Relaxed structures: P-6m2 WN(10-10) on Cc Cu2SiS3(010)

9 cells of WN(10-10) on 2 of Cu2SiS3(010), with [2-42-3] along [100]; the film is strained by +3.1% and −1.9% in the plane and −0.2% along its normal. The learned potential PET-MAD placed the film on the substrate, for up to three pairs of terminations. DFT then relaxed up to 6 Å on each side of the interface, with the rest of the substrate held and the rest of the film rigid, and the same atoms of each slab alone.

The interface (32 Cu, 45 N, 48 S, 16 Si and 45 W atoms), relaxed in r2SCAN+rVV10:
186
Lattice="-1.9758 5.9656 0 -10.557 -5.9656 0 0 0 46.08" pbc="T T F"
S -10.429 -3.639 6.509
S -6.138 2.326 6.509
S -8.464 -0.773 6.641
S -2.197 -0.773 6.641
Si -8.803 -2.683 7.356
Cu -6.661 0.334 7.387
Cu -0.395 0.334 7.387
Si -4.512 3.282 7.356
S -7.364 -3.644 8.526
Cu -11.344 -2.998 8.491
S -3.074 2.322 8.526
Cu -7.054 2.967 8.491
Cu -9.337 -0.008 8.617
Cu -3.071 -0.008 8.617
S -11.531 -0.695 8.793
S -5.265 -0.695 8.793
Cu -8.393 -2.972 10.432
Cu -4.102 2.993 10.432
Si -10.46 -5.835 10.482
S -10.549 -3.738 10.519
Si -6.169 0.13 10.482
S -6.259 2.228 10.519
S -8.264 -0.656 10.588
S -1.998 -0.656 10.588
S -11.401 -0.666 12.277
S -5.134 -0.666 12.277
S -7.426 -3.732 12.37
Cu -11.544 -2.976 12.407
Cu -5.277 -2.976 12.407
Si -9.314 0.141 12.375
Si -3.048 0.141 12.375
S -3.135 2.234 12.37
S -8.426 -0.691 14.081
S -2.16 -0.691 14.081
Cu -6.279 0.014 14.148
Cu -0.013 0.014 14.148
S -10.571 -3.674 14.329
Cu -8.425 -2.968 14.262
S -6.281 2.292 14.329
Cu -4.134 2.997 14.262
Si -11.46 -2.842 16.034
Si -5.193 -2.842 16.034
S -11.547 -0.749 16.039
S -5.28 -0.749 16.039
Cu -9.399 0.007 16.003
Cu -3.132 0.007 16.003
S -7.28 -3.649 16.132
S -2.989 2.317 16.132
S -10.413 -3.649 17.81
S -6.122 2.317 17.81
Cu -10.556 -5.959 17.94
Si -8.326 -2.842 17.909
S -8.414 -0.749 17.904
S -2.147 -0.749 17.904
Cu -6.265 0.007 17.94
Si -4.036 3.124 17.909
S -7.438 -3.674 19.614
S -3.147 2.292 19.614
Cu -5.291 -2.968 19.681
Cu -1.001 2.997 19.681
Cu -9.412 0.014 19.795
Cu -3.146 0.014 19.795
S -11.559 -0.691 19.862
S -5.293 -0.691 19.862
Cu -8.411 -2.976 21.536
Cu -4.12 2.99 21.536
Si -10.472 -5.825 21.567
S -10.559 -3.732 21.573
Si -6.181 0.141 21.567
S -6.268 2.234 21.573
S -8.268 -0.666 21.666
S -2.001 -0.666 21.666
S -11.36 -0.69 23.283
S -3.058 2.221 23.322
S -7.387 -3.672 23.421
S -5.156 -0.659 23.379
Si -3.057 0.132 23.446
Cu -11.459 -3.041 23.536
Si -9.305 0.194 23.467
Cu -7.183 2.978 23.557
Cu -0.096 0.125 24.957
S -2.169 -0.733 25.13
Cu -4.208 2.996 25.07
Cu -8.422 -2.781 25.231
S -8.516 -0.533 25.282
Cu -6.301 -0.043 25.33
S -10.459 -3.654 25.442
S -6.256 2.214 25.51
S -2.998 2.176 26.741
S -11.721 -0.748 26.774
Si -1.111 3.103 27.047
S -7.324 -3.328 27.128
S -5.076 -0.808 27.091
Si -5.254 -2.897 27.165
Cu -9.722 0.308 27.217
Cu -2.848 0.032 27.308
N -6.94 2.841 28.922
N -2.871 -0.986 29.111
N -9.329 -3.045 29.236
N -7.165 -1.007 29.231
N -9.283 0.801 29.174
N -0.85 0.913 29.241
N -4.962 1.041 29.239
N -2.891 2.992 29.295
N -11.317 -1.013 29.393
W -7.298 -2.97 29.717
W -5.118 -0.941 29.725
W -11.381 -3.038 29.762
W -7.165 0.936 29.898
W -2.919 0.974 29.918
W -4.959 2.976 29.887
W -2.836 4.93 29.949
W -9.359 -4.991 29.986
W -9.326 -1.058 29.97
N -6.08 -2.014 31.444
N -8.178 -3.976 31.517
N -4.029 -0.04 31.513
N -6.075 1.974 31.513
N -10.249 -2.009 31.637
N -12.451 -0.059 31.625
N -8.226 -0.061 31.576
N -1.878 1.962 31.586
N -3.905 3.977 31.569
W -4.047 -2.013 32.287
W -6.1 -0.034 32.282
W -8.127 1.965 32.277
W -3.978 1.958 32.31
W -10.325 -4.032 32.354
W -8.195 -2.035 32.353
W -10.273 -0.01 32.366
W -1.95 -0.013 32.358
W -1.844 3.944 32.387
N -9.29 -3.011 33.972
N -11.341 -1.022 33.972
N -7.164 -1.022 33.972
N -2.986 -1.022 33.972
N -9.215 0.966 33.972
N -5.037 0.966 33.972
N -0.86 0.966 33.972
N -7.088 2.955 33.972
N -2.911 2.955 33.972
W -9.325 -4.997 34.797
W -11.376 -3.008 34.797
W -7.198 -3.008 34.797
W -9.249 -1.02 34.797
W -5.072 -1.02 34.797
W -7.123 0.969 34.797
W -2.945 0.969 34.797
W -4.996 2.957 34.797
W -2.87 4.946 34.797
N -8.261 -3.999 36.418
N -10.312 -2.01 36.418
N -6.134 -2.01 36.418
N -12.363 -0.022 36.418
N -8.185 -0.022 36.418
N -4.008 -0.022 36.418
N -6.059 1.967 36.418
N -1.881 1.967 36.418
N -3.932 3.955 36.418
W -10.343 -3.996 37.265
W -8.216 -2.008 37.265
W -4.039 -2.008 37.265
W -10.268 -0.019 37.265
W -6.09 -0.019 37.265
W -1.912 -0.019 37.265
W -8.141 1.969 37.265
W -3.963 1.969 37.265
W -1.837 3.958 37.265
N -9.281 -3.003 38.911
N -11.332 -1.015 38.911
N -7.155 -1.015 38.911
N -2.977 -1.015 38.911
N -9.206 0.974 38.911
N -5.028 0.974 38.911
N -0.851 0.974 38.911
N -7.079 2.962 38.911
N -2.902 2.962 38.911
W -9.319 -4.993 39.618
W -11.37 -3.004 39.618
W -7.193 -3.005 39.618
W -9.244 -1.016 39.618
W -5.066 -1.016 39.618
W -7.117 0.973 39.618
W -2.94 0.973 39.618
W -4.991 2.961 39.618
W -2.864 4.95 39.618

The strained slab of P-6m2 WN(10-10) alone (45 N and 45 W atoms), relaxed in r2SCAN+rVV10:
90
Lattice="-1.9758 5.9656 0 -10.557 -5.9656 0 0 0 24" pbc="T T F"
N -9.298 -2.994 6.777
N -11.349 -1.005 6.776
N -7.172 -1.005 6.777
N -2.994 -1.005 6.777
N -9.223 0.984 6.777
N -5.045 0.984 6.777
N -0.868 0.983 6.777
N -7.096 2.972 6.777
N -2.919 2.972 6.777
W -9.336 -4.982 7.488
W -11.387 -2.993 7.488
W -7.21 -2.993 7.488
W -9.261 -1.005 7.488
W -5.083 -1.005 7.488
W -7.134 0.984 7.488
W -2.957 0.984 7.488
W -5.008 2.972 7.488
W -2.881 4.961 7.488
N -8.272 -3.987 9.134
N -10.323 -1.999 9.134
N -6.145 -1.999 9.134
N -12.374 -0.01 9.134
N -8.196 -0.01 9.134
N -4.019 -0.01 9.134
N -6.07 1.978 9.134
N -1.892 1.979 9.134
N -3.943 3.967 9.134
W -10.364 -3.988 9.909
W -8.237 -2 9.909
W -4.06 -2 9.909
W -10.289 -0.011 9.909
W -6.111 -0.011 9.909
W -1.933 -0.011 9.909
W -8.162 1.977 9.909
W -3.985 1.977 9.909
W -1.858 3.966 9.909
N -9.302 -2.995 11.554
N -11.353 -1.006 11.554
N -7.175 -1.006 11.554
N -2.998 -1.006 11.554
N -9.226 0.983 11.554
N -5.049 0.982 11.554
N -0.871 0.982 11.554
N -7.1 2.971 11.554
N -2.922 2.971 11.554
W -9.336 -4.981 12.378
W -11.387 -2.992 12.378
W -7.21 -2.992 12.378
W -9.261 -1.004 12.378
W -5.083 -1.004 12.378
W -7.134 0.985 12.378
W -2.957 0.985 12.378
W -5.008 2.974 12.378
W -2.881 4.962 12.378
N -8.272 -3.983 14
N -10.323 -1.994 14
N -6.145 -1.994 14
N -12.374 -0.006 14
N -8.197 -0.006 14
N -4.019 -0.006 14
N -6.07 1.983 14
N -1.893 1.983 14
N -3.944 3.971 14
W -10.354 -3.98 14.847
W -8.228 -1.992 14.847
W -4.05 -1.992 14.847
W -10.279 -0.003 14.847
W -6.101 -0.003 14.847
W -1.924 -0.003 14.847
W -8.153 1.985 14.847
W -3.975 1.985 14.847
W -1.849 3.974 14.847
N -9.293 -2.987 16.492
N -11.344 -0.998 16.492
N -7.166 -0.999 16.492
N -2.989 -0.998 16.492
N -9.217 0.99 16.492
N -5.04 0.99 16.492
N -0.862 0.99 16.492
N -7.091 2.979 16.492
N -2.913 2.979 16.492
W -9.331 -4.977 17.2
W -11.382 -2.988 17.2
W -7.204 -2.988 17.2
W -9.255 -1 17.2
W -5.078 -1 17.2
W -7.129 0.989 17.2
W -2.951 0.989 17.2
W -5.003 2.977 17.2
W -2.876 4.966 17.2
